Relaxed surfaces of V2O5 (Pnma)

Miller indices refer to the conventional cell with roughly a = 10.0 Å, b = 3.6 Å, c = 10.0 Å. A slab's termination, or an adsorbate's site, needn't be the most stable one. Unless it was free, the lattice is the bulk crystal's, which may come from another functional.

A (001) slab (20 O and 8 V atoms), relaxed in RPBE:
28
Lattice="3.5492 0 0 0 9.8414 0 0 0 24.4835" pbc="T T F"
O 0.887 4.982 6.484
O 0.887 2.46 7.527
O 2.662 7.724 7.748
V 0.887 4.243 7.879
O 2.662 4.286 8.531
O 2.662 0.7 8.603
V 0.887 1.282 8.88
V 2.662 8.562 9.095
O 0.887 5.544 9.449
O 0.887 9.145 9.372
V 2.662 5.589 10.097
O 0.887 2.137 10.218
O 2.662 7.367 10.433
O 2.662 4.863 11.502
O 2.662 9.784 12.981
O 2.662 2.447 14.05
O 0.887 7.057 14.266
V 2.662 0.668 14.387
O 0.887 0.623 15.035
O 0.887 4.224 15.112
V 2.662 3.642 15.388
V 0.887 6.203 15.603
O 2.662 5.621 15.88
O 2.662 9.206 15.953
V 0.887 9.164 16.605
O 2.662 2.803 16.735
O 0.887 7.381 16.956
O 0.887 0.062 17.999

A (001) slab with H added as an adsorbate (1 H, 40 O and 16 V atoms, net moment 0.6 μB), relaxed in RPBE with the first 36 atoms held:
57
Lattice="7.0984 0 0 0 9.8414 0 0 0 24.4835" pbc="T T F"
O 0.887 4.982 5.234
O 4.436 4.982 5.234
O 0.887 2.46 6.277
O 4.436 2.46 6.277
O 2.662 7.724 6.498
O 6.211 7.724 6.498
V 0.887 4.243 6.629
V 4.436 4.243 6.629
O 2.662 4.286 7.281
O 6.211 4.286 7.281
O 2.662 0.7 7.353
O 6.211 0.7 7.353
V 0.887 1.282 7.63
V 4.436 1.282 7.63
V 2.662 8.562 7.845
V 6.211 8.562 7.845
O 0.887 9.145 8.122
O 4.436 9.145 8.122
O 0.887 5.544 8.199
O 4.436 5.544 8.199
V 2.662 5.589 8.847
V 6.211 5.589 8.847
O 0.887 2.137 8.968
O 4.436 2.137 8.968
O 2.662 7.367 9.183
O 6.211 7.367 9.183
O 2.662 4.863 10.252
O 6.211 4.863 10.252
O 2.662 9.784 11.731
O 6.211 9.784 11.731
O 2.662 2.447 12.8
O 6.211 2.447 12.8
O 0.887 7.057 13.016
O 4.436 7.057 13.016
V 2.662 0.668 13.137
V 6.211 0.668 13.137
O 0.887 0.608 13.82
O 4.436 0.618 13.786
O 0.888 4.239 13.804
O 4.437 4.201 13.869
V 2.654 3.652 14.141
V 6.219 3.652 14.142
V 0.887 6.186 14.336
V 4.436 6.188 14.349
O 2.664 5.618 14.686
O 6.209 5.618 14.686
O 2.643 9.206 14.709
O 6.229 9.206 14.709
V 0.888 9.201 15.347
V 4.437 9.158 15.352
O 2.599 2.796 15.487
O 6.275 2.796 15.487
O 4.436 7.393 15.699
O 0.887 7.499 15.673
O 4.438 0.042 16.76
O 0.89 0.171 16.896
H 0.894 1.149 16.939

A (001) slab with H added as an adsorbate (1 H, 40 O and 16 V atoms, net moment 1 μB), relaxed in RPBE with the first 36 atoms held:
57
Lattice="7.0984 0 0 0 9.8414 0 0 0 24.4835" pbc="T T F"
O 0.887 4.982 5.234
O 4.436 4.982 5.234
O 0.887 2.46 6.277
O 4.436 2.46 6.277
O 2.662 7.724 6.498
O 6.211 7.724 6.498
V 0.887 4.243 6.629
V 4.436 4.243 6.629
O 2.662 4.286 7.281
O 6.211 4.286 7.281
O 2.662 0.7 7.353
O 6.211 0.7 7.353
V 0.887 1.282 7.63
V 4.436 1.282 7.63
V 2.662 8.562 7.845
V 6.211 8.562 7.845
O 0.887 9.145 8.122
O 4.436 9.145 8.122
O 0.887 5.544 8.199
O 4.436 5.544 8.199
V 2.662 5.589 8.847
V 6.211 5.589 8.847
O 0.887 2.137 8.968
O 4.436 2.137 8.968
O 2.662 7.367 9.183
O 6.211 7.367 9.183
O 2.662 4.863 10.252
O 6.211 4.863 10.252
O 2.662 9.784 11.731
O 6.211 9.784 11.731
O 2.662 2.447 12.8
O 6.211 2.447 12.8
O 0.887 7.057 13.016
O 4.436 7.057 13.016
V 2.662 0.668 13.137
V 6.211 0.668 13.137
O 0.887 0.609 13.817
O 4.437 0.609 13.785
O 0.887 4.242 13.816
O 4.437 4.219 13.835
V 2.662 3.659 14.135
V 6.211 3.659 14.136
V 0.887 6.182 14.333
V 4.437 6.188 14.347
O 2.668 5.623 14.694
O 6.205 5.623 14.694
O 2.644 9.209 14.718
O 6.23 9.209 14.721
V 0.888 9.202 15.365
V 4.436 9.155 15.359
O 2.645 2.814 15.482
O 6.227 2.814 15.482
O 4.436 7.394 15.705
O 0.888 7.507 15.677
O 4.435 0.022 16.78
O 0.889 0.187 16.912
H 0.897 9.549 17.759

A (001) slab with H added as an adsorbate (1 H, 40 O and 16 V atoms, net moment 1 μB), relaxed in RPBE with the first 36 atoms held:
57
Lattice="7.0984 0 0 0 9.8414 0 0 0 24.4835" pbc="T T F"
O 0.887 4.982 5.234
O 4.436 4.982 5.234
O 0.887 2.46 6.277
O 4.436 2.46 6.277
O 2.662 7.724 6.498
O 6.211 7.724 6.498
V 0.887 4.243 6.629
V 4.436 4.243 6.629
O 2.662 4.286 7.281
O 6.211 4.286 7.281
O 2.662 0.7 7.353
O 6.211 0.7 7.353
V 0.887 1.282 7.63
V 4.436 1.282 7.63
V 2.662 8.562 7.845
V 6.211 8.562 7.845
O 0.887 9.145 8.122
O 4.436 9.145 8.122
O 0.887 5.544 8.199
O 4.436 5.544 8.199
V 2.662 5.589 8.847
V 6.211 5.589 8.847
O 0.887 2.137 8.968
O 4.436 2.137 8.968
O 2.662 7.367 9.183
O 6.211 7.367 9.183
O 2.662 4.863 10.252
O 6.211 4.863 10.252
O 2.662 9.784 11.731
O 6.211 9.784 11.731
O 2.662 2.447 12.8
O 6.211 2.447 12.8
O 0.887 7.057 13.016
O 4.436 7.057 13.016
V 2.662 0.668 13.137
V 6.211 0.668 13.137
O 0.889 0.659 13.814
O 4.44 0.659 13.812
O 0.916 4.21 13.814
O 4.407 4.199 13.866
V 2.646 3.645 14.106
V 6.212 3.643 14.126
V 4.439 6.198 14.35
V 0.882 6.207 14.353
O 2.656 5.594 14.611
O 6.215 5.608 14.615
O 2.664 9.174 14.672
O 6.217 9.174 14.692
V 0.896 9.174 15.324
V 4.442 9.17 15.327
O 6.268 2.8 15.478
O 2.609 2.736 15.603
O 0.9 7.385 15.699
O 4.426 7.371 15.69
H 1.819 2.352 16.036
O 0.929 0.13 16.699
O 4.427 0.062 16.728
